Relaxed surfaces of LiPd3H4 (Pm-3m)

Miller indices refer to the conventional cell with roughly a = 4.1 Å. A slab's termination, or an adsorbate's site, needn't be the most stable one. Unless it was free, the lattice is the bulk crystal's, which may come from another functional.

A (111) slab with H added as an adsorbate (17 H, 4 Li and 12 Pd atoms), relaxed in RPBE with the first 22 atoms held:
33
Lattice="5.7984 0 0 2.8992 5.0216 0 0 0 23.7487" pbc="T T F"
H 5.798 1.256 6.1
H 2.899 1.589 6.151
Li 5.798 3.185 6.816
Pd 1.453 0.717 6.993
Pd 4.345 0.717 6.993
Pd 2.899 3.137 7.183
H 2.899 0.058 7.842
H 2.899 4.823 7.805
H 4.452 2.666 8.473
H 7.145 2.666 8.473
Li 2.899 1.674 9.441
Pd 5.798 1.674 9.441
Pd 4.349 4.185 9.441
Pd 7.248 4.185 9.441
H 1.45 0.837 10.624
H 4.349 0.837 10.624
H 2.899 3.348 10.624
H 5.798 3.348 10.624
Li 0 0 11.808
Pd 2.899 0 11.808
Pd 1.45 2.511 11.808
Pd 4.349 2.511 11.808
H 5.798 1.939 12.708
H 2.895 1.425 13.023
H 4.2 4.255 13.441
H 7.387 4.256 13.442
Pd 1.436 0.82 14.208
Pd 4.35 0.821 14.211
Pd 2.893 3.332 14.335
Li 5.794 3.289 14.531
H 5.793 0.17 15.126
H 1.698 2.313 15.163
H 4.089 2.315 15.164

A (111) slab with H added as an adsorbate (17 H, 4 Li and 12 Pd atoms), relaxed in RPBE with the first 22 atoms held:
33
Lattice="5.7984 0 0 2.8992 5.0216 0 0 0 23.7487" pbc="T T F"
H 1.704 2.406 6.064
H 4.095 2.406 6.064
Li 5.798 3.41 6.712
Pd 2.899 3.375 6.919
Pd 1.445 0.942 7.041
Pd 4.354 0.942 7.041
H 4.153 4.357 7.685
H 7.444 4.357 7.685
H 2.899 1.546 8.364
H 5.798 1.892 8.433
Li 0 0 9.441
Pd 2.899 0 9.441
Pd 1.45 2.511 9.441
Pd 4.349 2.511 9.441
H 1.45 0.837 10.624
H 4.349 0.837 10.624
H 2.899 3.348 10.624
H 5.798 3.348 10.624
Li 2.899 1.674 11.808
Pd 5.798 1.674 11.808
Pd 4.349 4.185 11.808
Pd 7.248 4.185 11.808
H 4.571 2.635 12.687
H 8.405 4.858 13.112
H 2.85 0.14 13.399
H 1.542 2.413 13.398
Pd 4.295 0.822 14.207
Pd 2.862 3.31 14.212
Pd 1.407 0.815 14.314
Li 5.715 3.3 14.5
H 5.719 1.333 15.144
H 3.04 1.745 15.141
H 4.021 4.289 15.138

A (111) slab (16 H, 4 Li and 12 Pd atoms), relaxed in RPBE with the first 22 atoms held:
32
Lattice="5.7984 0 0 2.8992 5.0216 0 0 0 23.7487" pbc="T T F"
H 5.798 1.256 6.1
H 2.899 1.589 6.151
Li 5.798 3.185 6.816
Pd 1.453 0.717 6.993
Pd 4.345 0.717 6.993
Pd 2.899 3.137 7.183
H 2.899 0.058 7.842
H 2.899 4.823 7.805
H 4.452 2.666 8.473
H 7.145 2.666 8.473
Li 2.899 1.674 9.441
Pd 5.798 1.674 9.441
Pd 4.349 4.185 9.441
Pd 7.248 4.185 9.441
H 1.45 0.837 10.624
H 4.349 0.837 10.624
H 2.899 3.348 10.624
H 5.798 3.348 10.624
Li 0 0 11.808
Pd 2.899 0 11.808
Pd 1.45 2.511 11.808
Pd 4.349 2.511 11.808
H 5.799 1.902 12.811
H 2.9 1.506 12.949
H 4.152 4.365 13.572
H 7.448 4.363 13.57
Pd 1.447 0.951 14.213
Pd 4.362 0.951 14.21
Pd 2.902 3.383 14.329
Li 5.802 3.424 14.524
H 1.697 2.419 15.182
H 4.106 2.418 15.178

A (111) slab (16 H, 4 Li and 12 Pd atoms), relaxed in r2SCAN with the first 12 atoms held:
32
Lattice="5.7111 0 0 2.8556 4.946 0 0 0 23.6062" pbc="T T F"
Li 0 0 10.637
Pd 2.856 0 10.637
Pd 1.428 2.473 10.637
Pd 4.283 2.473 10.637
H 2.856 1.649 11.803
H 5.711 1.649 11.803
H 4.283 4.122 11.803
H 7.139 4.122 11.803
Pd 1.428 0.824 12.969
Pd 4.283 0.824 12.969
Pd 2.856 3.297 12.969
Li 5.711 3.297 12.969
H 5.711 4.52 7.346
H 2.856 4.86 7.393
Li 2.856 1.518 7.946
Pd 4.279 4.014 8.253
Pd 7.143 4.014 8.253
Pd 5.711 1.453 8.419
H 5.711 3.115 9.057
H 2.856 3.353 9.111
H 1.528 0.966 9.661
H 4.183 0.966 9.661
H 2.856 0.165 14.022
H 2.856 4.854 13.996
H 4.459 2.615 14.649
H 6.963 2.615 14.649
Pd 4.293 4.205 15.305
Pd 7.129 4.205 15.305
Pd 5.711 1.655 15.422
Li 2.856 1.732 15.797
H 1.168 0.699 16.293
H 4.543 0.699 16.293

A (111) slab (16 H, 4 Li and 12 Pd atoms), relaxed in r2SCAN with the first 18 atoms held:
32
Lattice="5.7111 0 0 2.8556 4.946 0 0 0 23.6062" pbc="T T F"
H 5.711 4.52 6.096
H 2.856 4.86 6.143
Li 2.856 1.518 6.696
Pd 4.279 4.014 7.003
Pd 7.143 4.014 7.003
Pd 5.711 1.453 7.169
H 5.711 3.115 7.807
H 2.856 3.353 7.861
H 1.528 0.966 8.411
H 4.183 0.966 8.411
Li 0 0 9.387
Pd 2.856 0 9.387
Pd 1.428 2.473 9.387
Pd 4.283 2.473 9.387
H 2.856 1.649 10.553
H 5.711 1.649 10.553
H 4.283 4.122 10.553
H 7.139 4.122 10.553
Pd 1.434 0.92 11.698
Pd 4.277 0.92 11.698
Pd 2.856 3.411 11.657
Li 5.711 3.345 11.864
H 5.711 0.003 12.722
H 2.856 0.256 12.783
H 4.46 2.694 13.437
H 6.962 2.694 13.437
Pd 4.285 4.295 14.043
Pd 7.138 4.295 14.043
Pd 5.711 1.734 14.193
Li 2.856 1.815 14.555
H 1.166 0.776 15.056
H 4.545 0.776 15.056

A (111) slab (16 H, 4 Li and 12 Pd atoms), relaxed in r2SCAN with the first 18 atoms held:
32
Lattice="5.7111 0 0 2.8556 4.946 0 0 0 23.6062" pbc="T T F"
H 1.168 0.699 6.063
H 4.543 0.699 6.063
Li 2.856 1.732 6.56
Pd 5.711 1.655 6.934
Pd 4.293 4.205 7.051
Pd 7.129 4.205 7.051
H 4.459 2.615 7.708
H 6.963 2.615 7.708
H 2.856 0.165 8.335
H 2.856 4.854 8.36
Pd 1.428 0.824 9.387
Pd 4.283 0.824 9.387
Pd 2.856 3.297 9.387
Li 5.711 3.297 9.387
H 2.856 1.649 10.553
H 5.711 1.649 10.553
H 4.283 4.122 10.553
H 7.139 4.122 10.553
Pd 4.298 2.517 11.675
Pd 7.124 2.517 11.675
Li 2.856 4.906 11.732
Pd 2.856 0.055 11.758
H 1.516 1.006 12.687
H 4.195 1.006 12.687
H 5.711 3.128 13.286
H 2.856 3.361 13.258
Pd 5.711 1.455 13.898
Pd 4.278 4.012 14.104
Pd 7.144 4.012 14.104
Li 2.856 1.514 14.404
H 5.711 4.518 15.013
H 2.856 4.872 14.951

A (111) slab with O added as an adsorbate (48 H, 12 Li, 1 O and 36 Pd atoms), relaxed in r2SCAN with the first 54 atoms held:
97
Lattice="8.5667 4.946 0 0 9.8919 0 0 0 23.6062" pbc="T T F"
H 0 4.52 6.096
H 5.711 4.52 6.096
H 2.856 4.86 6.143
H 2.856 9.466 6.096
H 0 9.806 6.143
H 5.711 9.806 6.143
Li 0 6.464 6.696
Li 5.711 6.464 6.696
Li 2.856 11.41 6.696
Pd 1.432 4.014 7.003
Pd 4.279 4.014 7.003
Pd 1.423 8.96 7.003
Pd 4.288 8.96 7.003
Pd 7.134 8.96 7.003
Pd 7.143 13.906 7.003
Pd 0 1.453 7.169
Pd 2.856 6.399 7.169
Pd 5.711 11.345 7.169
H 0 3.115 7.807
H 2.856 8.061 7.807
H 5.711 13.007 7.807
H 2.856 3.353 7.861
H 0 8.299 7.861
H 5.711 8.299 7.861
H 1.528 0.966 8.411
H 1.328 5.912 8.411
H 4.384 5.912 8.411
H 7.039 5.912 8.411
H 4.183 10.858 8.411
H 7.239 10.858 8.411
Li 0 0 9.387
Pd 1.428 2.473 9.387
Pd 4.283 2.473 9.387
Pd 0 4.946 9.387
Li 2.856 4.946 9.387
Pd 5.711 4.946 9.387
Pd 1.428 7.419 9.387
Pd 4.283 7.419 9.387
Pd 7.139 7.419 9.387
Pd 2.856 9.892 9.387
Li 5.711 9.892 9.387
Pd 7.139 12.365 9.387
H 0 1.649 10.553
H 2.856 1.649 10.553
H 1.428 4.122 10.553
H 4.283 4.122 10.553
H 7.139 4.122 10.553
H 0 6.595 10.553
H 2.856 6.595 10.553
H 5.711 6.595 10.553
H 1.428 9.068 10.553
H 4.283 9.068 10.553
H 7.139 9.068 10.553
H 5.711 11.541 10.553
Pd 4.221 5.848 11.636
Pd 4.345 10.794 11.636
Pd 1.44 0.872 11.691
Pd 2.841 3.36 11.673
Pd 7.127 5.818 11.691
Pd 1.405 5.858 11.708
Pd 0 8.323 11.689
Pd 5.725 8.306 11.673
Pd 7.161 10.804 11.708
Li 0 3.353 11.821
Li 5.712 3.365 11.844
Li 2.854 8.311 11.844
H 0 0.118 12.489
H 2.827 4.92 12.716
H 5.739 9.866 12.716
H 0 5.219 12.774
H 5.913 4.985 13.149
H 2.653 9.931 13.149
H 4.416 2.72 13.341
H 4.151 7.666 13.341
H 1.284 2.708 13.352
H 1.593 7.642 13.354
H 7.282 7.654 13.352
H 6.973 12.588 13.354
Pd 1.426 4.294 14.039
Pd 4.265 4.313 14.002
Pd 7.141 9.239 14.039
Pd 4.302 9.259 14.002
Pd 0 1.786 14.136
Pd 2.869 6.714 14.122
Pd 5.698 11.66 14.122
Pd 7.114 4.273 14.154
Pd 1.452 9.219 14.154
Li 2.848 1.811 14.465
Li 5.719 6.757 14.465
H 1.162 0.854 14.998
H 1.752 5.7 15.005
H 4.041 5.772 14.987
H 7.404 5.8 14.998
H 6.815 10.646 15.005
H 4.526 10.718 14.987
Li 0 6.66 15.121
O 0 8.424 15.315

A (111) slab with O added as an adsorbate (48 H, 12 Li, 1 O and 36 Pd atoms), relaxed in r2SCAN with the first 54 atoms held:
97
Lattice="8.5667 4.946 0 0 9.8919 0 0 0 23.6062" pbc="T T F"
H 1.168 0.699 6.063
H 1.687 5.645 6.063
H 4.024 5.645 6.063
H 7.398 5.645 6.063
H 4.543 10.591 6.063
H 6.88 10.591 6.063
Li 2.856 1.732 6.56
Li 0 6.678 6.56
Li 5.711 6.678 6.56
Pd 0 1.655 6.934
Pd 2.856 6.601 6.934
Pd 5.711 11.547 6.934
Pd 1.418 4.205 7.051
Pd 4.293 4.205 7.051
Pd 7.129 4.205 7.051
Pd 1.437 9.151 7.051
Pd 4.274 9.151 7.051
Pd 7.149 9.151 7.051
H 1.252 2.615 7.708
H 4.459 2.615 7.708
H 1.604 7.561 7.708
H 4.107 7.561 7.708
H 7.315 7.561 7.708
H 6.963 12.507 7.708
H 0 5.111 8.335
H 5.711 5.111 8.335
H 2.856 10.057 8.335
H 2.856 4.854 8.36
H 0 9.8 8.36
H 5.711 9.8 8.36
Pd 1.428 0.824 9.387
Li 0 3.297 9.387
Pd 2.856 3.297 9.387
Li 5.711 3.297 9.387
Pd 1.428 5.77 9.387
Pd 4.283 5.77 9.387
Pd 7.139 5.77 9.387
Pd 0 8.243 9.387
Li 2.856 8.243 9.387
Pd 5.711 8.243 9.387
Pd 4.283 10.716 9.387
Pd 7.139 10.716 9.387
H 0 1.649 10.553
H 2.856 1.649 10.553
H 1.428 4.122 10.553
H 4.283 4.122 10.553
H 7.139 4.122 10.553
H 0 6.595 10.553
H 2.856 6.595 10.553
H 5.711 6.595 10.553
H 1.428 9.068 10.553
H 4.283 9.068 10.553
H 7.139 9.068 10.553
H 5.711 11.541 10.553
Pd 7.094 12.45 11.613
Pd 1.386 2.492 11.668
Pd 4.264 2.512 11.695
Li 2.859 4.937 11.739
Pd 5.691 4.996 11.738
Pd 1.427 7.439 11.698
Pd 7.134 7.447 11.705
Pd 4.29 7.454 11.684
Pd 2.878 9.907 11.686
Pd 8.538 9.926 11.743
Li 0.01 0.019 11.798
Li 5.722 9.883 11.758
H 1.268 5.924 12.637
H 6.903 5.914 12.608
H 4.142 10.88 12.631
H 4.329 6.002 12.794
H 0.246 3.265 12.903
H 1.287 1.051 13.052
H 5.633 8.289 13.12
H 2.994 3.379 13.188
H 0.094 8.334 13.209
H 7.184 10.426 13.222
H 5.792 13.101 13.192
H 2.902 8.096 13.274
Pd 2.954 6.448 13.945
Pd 5.768 11.434 13.902
Pd 1.518 4.082 14.039
Pd 7.223 13.942 14.038
Pd 0.054 1.595 14.067
Pd 4.36 4.027 14.115
Pd 1.496 9.019 14.08
Pd 4.335 9.002 14.052
Pd 7.159 9.014 14.204
Li 0.02 6.535 14.377
Li 2.892 11.45 14.376
H 0.123 4.551 14.948
H 0.065 9.85 14.9
H 5.651 9.91 14.914
H 5.787 4.42 15.046
H 2.907 4.885 14.954
H 2.943 9.523 15.002
Li 5.621 6.436 15.1
O 7.178 7.29 15.259

A (111) slab with O added as an adsorbate (48 H, 12 Li, 1 O and 36 Pd atoms), relaxed in r2SCAN with the first 54 atoms held:
97
Lattice="8.5667 4.946 0 0 9.8919 0 0 0 23.6062" pbc="T T F"
H 1.168 0.699 6.063
H 1.687 5.645 6.063
H 4.024 5.645 6.063
H 7.398 5.645 6.063
H 4.543 10.591 6.063
H 6.88 10.591 6.063
Li 2.856 1.732 6.56
Li 0 6.678 6.56
Li 5.711 6.678 6.56
Pd 0 1.655 6.934
Pd 2.856 6.601 6.934
Pd 5.711 11.547 6.934
Pd 1.418 4.205 7.051
Pd 4.293 4.205 7.051
Pd 7.129 4.205 7.051
Pd 1.437 9.151 7.051
Pd 4.274 9.151 7.051
Pd 7.149 9.151 7.051
H 1.252 2.615 7.708
H 4.459 2.615 7.708
H 1.604 7.561 7.708
H 4.107 7.561 7.708
H 7.315 7.561 7.708
H 6.963 12.507 7.708
H 0 5.111 8.335
H 5.711 5.111 8.335
H 2.856 10.057 8.335
H 2.856 4.854 8.36
H 0 9.8 8.36
H 5.711 9.8 8.36
Pd 1.428 0.824 9.387
Li 0 3.297 9.387
Pd 2.856 3.297 9.387
Li 5.711 3.297 9.387
Pd 1.428 5.77 9.387
Pd 4.283 5.77 9.387
Pd 7.139 5.77 9.387
Pd 0 8.243 9.387
Li 2.856 8.243 9.387
Pd 5.711 8.243 9.387
Pd 4.283 10.716 9.387
Pd 7.139 10.716 9.387
H 0 1.649 10.553
H 2.856 1.649 10.553
H 1.428 4.122 10.553
H 4.283 4.122 10.553
H 7.139 4.122 10.553
H 0 6.595 10.553
H 2.856 6.595 10.553
H 5.711 6.595 10.553
H 1.428 9.068 10.553
H 4.283 9.068 10.553
H 7.139 9.068 10.553
H 5.711 11.541 10.553
Pd 7.161 7.472 11.648
Pd 7.117 12.418 11.648
Pd 1.419 2.519 11.682
Pd 4.292 2.519 11.682
Li 2.856 4.93 11.732
Pd 0 5.011 11.749
Pd 5.711 5.011 11.749
Pd 1.436 7.477 11.673
Pd 4.276 7.477 11.673
Li 0.011 9.858 11.75
Li 5.7 9.858 11.75
Pd 2.856 9.951 11.796
H 1.558 1.005 12.703
H 1.316 5.95 12.679
H 4.395 5.95 12.679
H 7.076 5.973 12.715
H 4.154 10.897 12.703
H 7.202 10.919 12.715
H 2.856 3.387 13.203
H 2.856 8.118 13.204
H 0.081 8.304 13.247
H 5.63 8.304 13.247
H 0.046 3.134 13.278
H 5.665 13.025 13.278
Pd 8.528 6.413 13.888
Pd 2.856 6.468 13.894
Pd 5.75 11.359 13.888
Pd 1.449 4.053 14.092
Pd 4.262 4.053 14.092
Pd 1.32 8.936 14.128
Pd 4.391 8.936 14.128
Pd 7.196 8.965 14.102
Pd 7.081 13.911 14.102
Li 5.729 6.474 14.383
Li 8.549 11.42 14.383
Li 2.856 1.652 14.627
H 2.856 4.908 14.93
H 5.819 9.787 14.928
H 8.458 14.733 14.928
H 0.043 4.522 15.036
H 5.668 4.522 15.036
O 2.856 9.896 15.393
H 2.856 9.565 16.293

A (111) slab with OH added as an adsorbate (49 H, 12 Li, 1 O and 36 Pd atoms), relaxed in r2SCAN with the first 54 atoms held:
98
Lattice="8.5667 4.946 0 0 9.8919 0 0 0 23.6062" pbc="T T F"
H 0 4.52 6.096
H 5.711 4.52 6.096
H 2.856 4.86 6.143
H 2.856 9.466 6.096
H 0 9.806 6.143
H 5.711 9.806 6.143
Li 0 6.464 6.696
Li 5.711 6.464 6.696
Li 2.856 11.41 6.696
Pd 1.432 4.014 7.003
Pd 4.279 4.014 7.003
Pd 1.423 8.96 7.003
Pd 4.288 8.96 7.003
Pd 7.134 8.96 7.003
Pd 7.143 13.906 7.003
Pd 0 1.453 7.169
Pd 2.856 6.399 7.169
Pd 5.711 11.345 7.169
H 0 3.115 7.807
H 2.856 8.061 7.807
H 5.711 13.007 7.807
H 2.856 3.353 7.861
H 0 8.299 7.861
H 5.711 8.299 7.861
H 1.528 0.966 8.411
H 1.328 5.912 8.411
H 4.384 5.912 8.411
H 7.039 5.912 8.411
H 4.183 10.858 8.411
H 7.239 10.858 8.411
Li 0 0 9.387
Pd 1.428 2.473 9.387
Pd 4.283 2.473 9.387
Pd 0 4.946 9.387
Li 2.856 4.946 9.387
Pd 5.711 4.946 9.387
Pd 1.428 7.419 9.387
Pd 4.283 7.419 9.387
Pd 7.139 7.419 9.387
Pd 2.856 9.892 9.387
Li 5.711 9.892 9.387
Pd 7.139 12.365 9.387
H 0 1.649 10.553
H 2.856 1.649 10.553
H 1.428 4.122 10.553
H 4.283 4.122 10.553
H 7.139 4.122 10.553
H 0 6.595 10.553
H 2.856 6.595 10.553
H 5.711 6.595 10.553
H 1.428 9.068 10.553
H 4.283 9.068 10.553
H 7.139 9.068 10.553
H 5.711 11.541 10.553
Pd 4.233 5.838 11.636
Pd 4.333 10.784 11.636
Pd 1.428 0.866 11.695
Pd 2.84 3.353 11.677
Pd 7.139 5.812 11.695
Pd 1.411 5.854 11.696
Pd 0 8.314 11.706
Pd 5.727 8.299 11.677
Pd 7.156 10.8 11.696
Li 0 3.353 11.833
Li 5.714 3.354 11.843
Li 2.852 8.3 11.843
H 0 0.093 12.537
H 2.84 4.945 12.673
H 0 5.236 12.75
H 5.727 9.891 12.673
H 5.904 4.922 13.227
H 2.663 9.868 13.227
H 4.403 2.701 13.343
H 4.164 7.647 13.343
H 1.266 2.724 13.376
H 1.606 7.666 13.39
H 7.3 7.67 13.376
H 6.96 12.612 13.39
Pd 1.428 4.304 14.04
Pd 4.242 4.299 14.015
Pd 4.325 9.245 14.015
Pd 7.138 9.25 14.04
Pd 0 1.782 14.147
Pd 2.884 6.707 14.127
Pd 5.683 11.653 14.127
Pd 7.08 4.285 14.193
Pd 1.487 9.231 14.193
Li 2.853 1.834 14.435
Li 5.714 6.78 14.435
H 1.213 0.871 15.004
H 1.757 5.713 15.026
H 4.047 5.758 14.996
H 7.354 5.817 15.004
Li 0 6.617 14.989
H 4.519 10.704 14.996
H 6.81 10.659 15.026
O 0 8.342 15.543
H 0 8.84 16.361

A (111) slab with OH added as an adsorbate (49 H, 12 Li, 1 O and 36 Pd atoms), relaxed in r2SCAN with the first 54 atoms held:
98
Lattice="8.5667 4.946 0 0 9.8919 0 0 0 23.6062" pbc="T T F"
H 1.168 0.699 6.063
H 1.687 5.645 6.063
H 4.024 5.645 6.063
H 7.398 5.645 6.063
H 4.543 10.591 6.063
H 6.88 10.591 6.063
Li 2.856 1.732 6.56
Li 0 6.678 6.56
Li 5.711 6.678 6.56
Pd 0 1.655 6.934
Pd 2.856 6.601 6.934
Pd 5.711 11.547 6.934
Pd 1.418 4.205 7.051
Pd 4.293 4.205 7.051
Pd 7.129 4.205 7.051
Pd 1.437 9.151 7.051
Pd 4.274 9.151 7.051
Pd 7.149 9.151 7.051
H 1.252 2.615 7.708
H 4.459 2.615 7.708
H 1.604 7.561 7.708
H 4.107 7.561 7.708
H 7.315 7.561 7.708
H 6.963 12.507 7.708
H 0 5.111 8.335
H 5.711 5.111 8.335
H 2.856 10.057 8.335
H 2.856 4.854 8.36
H 0 9.8 8.36
H 5.711 9.8 8.36
Pd 1.428 0.824 9.387
Li 0 3.297 9.387
Pd 2.856 3.297 9.387
Li 5.711 3.297 9.387
Pd 1.428 5.77 9.387
Pd 4.283 5.77 9.387
Pd 7.139 5.77 9.387
Pd 0 8.243 9.387
Li 2.856 8.243 9.387
Pd 5.711 8.243 9.387
Pd 4.283 10.716 9.387
Pd 7.139 10.716 9.387
H 0 1.649 10.553
H 2.856 1.649 10.553
H 1.428 4.122 10.553
H 4.283 4.122 10.553
H 7.139 4.122 10.553
H 0 6.595 10.553
H 2.856 6.595 10.553
H 5.711 6.595 10.553
H 1.428 9.068 10.553
H 4.283 9.068 10.553
H 7.139 9.068 10.553
H 5.711 11.541 10.553
Pd 1.479 7.493 11.605
Pd 1.445 2.511 11.738
Pd 4.3 2.511 11.658
Li 2.852 4.935 11.742
Pd 0.025 4.972 11.741
Pd 5.701 4.963 11.693
Pd 7.194 7.438 11.666
Pd 4.308 7.452 11.701
Pd 2.874 9.942 11.749
Li 5.708 9.874 11.734
Pd 7.156 12.38 11.703
Li 0.002 0.002 11.774
H 1.643 0.982 12.624
H 4.435 5.924 12.632
H 7.303 10.85 12.624
H 4.211 10.927 12.745
H 7.268 5.961 13.02
H 2.736 8.136 13.133
H 8.313 8.054 13.078
H 2.756 3.383 13.207
H 1.365 5.462 13.249
H 5.555 8.317 13.213
H 5.602 13.019 13.24
H 8.438 13.236 13.181
Pd 2.79 6.482 13.904
Pd 5.58 11.376 13.932
Pd 4.18 4.045 14.041
Pd 1.297 8.937 14.041
Pd 7.015 9.007 14.038
Pd 8.431 6.462 14.06
Pd 4.17 8.95 14.125
Pd 7.027 13.911 14.097
Pd 1.346 4.116 14.228
Li 5.622 6.475 14.362
Li 8.474 11.484 14.374
H 2.948 5.018 14.936
H 5.609 9.817 14.944
Li 2.914 11.344 14.871
H 8.456 14.677 14.932
H 5.59 4.526 14.993
H 8.399 9.559 14.975
H 2.719 9.334 15.051
O 1.41 2.288 15.455
H 1.006 2.419 16.315

A (111) slab (48 H, 12 Li and 36 Pd atoms), relaxed in r2SCAN with the first 54 atoms held:
96
Lattice="8.5667 4.946 0 0 9.8919 0 0 0 23.6062" pbc="T T F"
H 0 4.52 6.096
H 5.711 4.52 6.096
H 2.856 4.86 6.143
H 2.856 9.466 6.096
H 0 9.806 6.143
H 5.711 9.806 6.143
Li 0 6.464 6.696
Li 5.711 6.464 6.696
Li 2.856 11.41 6.696
Pd 1.432 4.014 7.003
Pd 4.279 4.014 7.003
Pd 1.423 8.96 7.003
Pd 4.288 8.96 7.003
Pd 7.134 8.96 7.003
Pd 7.143 13.906 7.003
Pd 0 1.453 7.169
Pd 2.856 6.399 7.169
Pd 5.711 11.345 7.169
H 0 3.115 7.807
H 2.856 8.061 7.807
H 5.711 13.007 7.807
H 2.856 3.353 7.861
H 0 8.299 7.861
H 5.711 8.299 7.861
H 1.528 0.966 8.411
H 1.328 5.912 8.411
H 4.384 5.912 8.411
H 7.039 5.912 8.411
H 4.183 10.858 8.411
H 7.239 10.858 8.411
Li 0 0 9.387
Pd 1.428 2.473 9.387
Pd 4.283 2.473 9.387
Pd 0 4.946 9.387
Li 2.856 4.946 9.387
Pd 5.711 4.946 9.387
Pd 1.428 7.419 9.387
Pd 4.283 7.419 9.387
Pd 7.139 7.419 9.387
Pd 2.856 9.892 9.387
Li 5.711 9.892 9.387
Pd 7.139 12.365 9.387
H 0 1.649 10.553
H 2.856 1.649 10.553
H 1.428 4.122 10.553
H 4.283 4.122 10.553
H 7.139 4.122 10.553
H 0 6.595 10.553
H 2.856 6.595 10.553
H 5.711 6.595 10.553
H 1.428 9.068 10.553
H 4.283 9.068 10.553
H 7.139 9.068 10.553
H 5.711 11.541 10.553
Pd 1.433 0.926 11.696
Pd 2.856 3.411 11.668
Pd 1.424 5.871 11.698
Pd 4.289 5.871 11.699
Pd 7.134 5.872 11.696
Pd 0 8.359 11.665
Pd 5.71 8.357 11.668
Pd 4.277 10.817 11.699
Pd 7.143 10.817 11.698
Li 0 3.361 11.862
Li 5.711 3.356 11.866
Li 2.856 8.302 11.866
H 0 0.033 12.69
H 2.863 4.974 12.699
H 5.704 9.92 12.699
H 0 5.222 12.789
H 5.713 5.213 12.803
H 2.854 10.159 12.803
H 1.259 2.732 13.429
H 4.456 2.727 13.439
H 4.111 7.673 13.439
H 7.308 7.677 13.429
H 1.601 7.675 13.45
H 6.965 12.621 13.45
Pd 7.136 4.332 14.049
Pd 1.43 9.278 14.049
Pd 1.428 4.326 14.054
Pd 4.284 4.325 14.052
Pd 4.282 9.271 14.052
Pd 7.139 9.272 14.054
Pd 0 1.772 14.182
Pd 2.856 6.71 14.191
Pd 5.711 11.656 14.191
Li 2.856 1.835 14.546
Li 0 6.777 14.544
Li 5.711 6.781 14.546
H 1.165 0.819 15.051
H 1.686 5.758 15.058
H 4.023 5.755 15.058
H 7.401 5.765 15.051
H 4.544 10.701 15.058
H 6.88 10.704 15.058

A (111) slab with C added as an adsorbate (1 C, 48 H, 12 Li and 36 Pd atoms), relaxed in r2SCAN with the first 54 atoms held:
97
Lattice="8.5667 4.946 0 0 9.8919 0 0 0 23.6062" pbc="T T F"
H 0 4.52 6.096
H 5.711 4.52 6.096
H 2.856 4.86 6.143
H 2.856 9.466 6.096
H 0 9.806 6.143
H 5.711 9.806 6.143
Li 0 6.464 6.696
Li 5.711 6.464 6.696
Li 2.856 11.41 6.696
Pd 1.432 4.014 7.003
Pd 4.279 4.014 7.003
Pd 1.423 8.96 7.003
Pd 4.288 8.96 7.003
Pd 7.134 8.96 7.003
Pd 7.143 13.906 7.003
Pd 0 1.453 7.169
Pd 2.856 6.399 7.169
Pd 5.711 11.345 7.169
H 0 3.115 7.807
H 2.856 8.061 7.807
H 5.711 13.007 7.807
H 2.856 3.353 7.861
H 0 8.299 7.861
H 5.711 8.299 7.861
H 1.528 0.966 8.411
H 1.328 5.912 8.411
H 4.384 5.912 8.411
H 7.039 5.912 8.411
H 4.183 10.858 8.411
H 7.239 10.858 8.411
Li 0 0 9.387
Pd 1.428 2.473 9.387
Pd 4.283 2.473 9.387
Pd 0 4.946 9.387
Li 2.856 4.946 9.387
Pd 5.711 4.946 9.387
Pd 1.428 7.419 9.387
Pd 4.283 7.419 9.387
Pd 7.139 7.419 9.387
Pd 2.856 9.892 9.387
Li 5.711 9.892 9.387
Pd 7.139 12.365 9.387
H 0 1.649 10.553
H 2.856 1.649 10.553
H 1.428 4.122 10.553
H 4.283 4.122 10.553
H 7.139 4.122 10.553
H 0 6.595 10.553
H 2.856 6.595 10.553
H 5.711 6.595 10.553
H 1.428 9.068 10.553
H 4.283 9.068 10.553
H 7.139 9.068 10.553
H 5.711 11.541 10.553
Pd 0 8.377 11.625
Pd 2.853 3.376 11.689
Pd 1.429 5.844 11.716
Pd 4.282 5.83 11.676
Pd 5.713 8.322 11.689
Pd 4.285 10.776 11.676
Pd 7.138 10.79 11.716
Pd 1.435 0.953 11.764
Li 0 3.369 11.752
Pd 7.131 5.899 11.764
Li 5.73 3.31 11.86
Li 2.836 8.256 11.86
H 0 5.308 12.583
H 3.045 4.911 12.718
H 5.521 9.857 12.718
H 1.645 2.612 12.829
H 5.743 5.128 12.843
H 6.921 7.558 12.829
H 0 9.83 12.778
H 2.824 10.074 12.843
H 4.543 2.647 13.471
H 1.576 7.509 13.492
H 4.024 7.593 13.471
H 6.991 12.455 13.492
Pd 4.347 4.249 14.031
Pd 7.156 4.22 14.027
Pd 1.411 9.166 14.027
Pd 4.219 9.195 14.031
Pd 1.508 4.094 14.102
Pd 7.059 9.04 14.102
Pd 2.839 6.58 14.229
Pd 5.727 11.526 14.229
Pd 0 1.7 14.301
Li 2.911 1.697 14.484
Li 0 6.629 14.476
Li 5.655 6.643 14.484
C 0 3.444 15.03
H 1.746 5.564 15.096
H 7.352 5.602 15.063
H 4.063 5.677 15.067
H 1.215 10.548 15.063
H 6.821 10.51 15.096
H 4.503 10.623 15.067
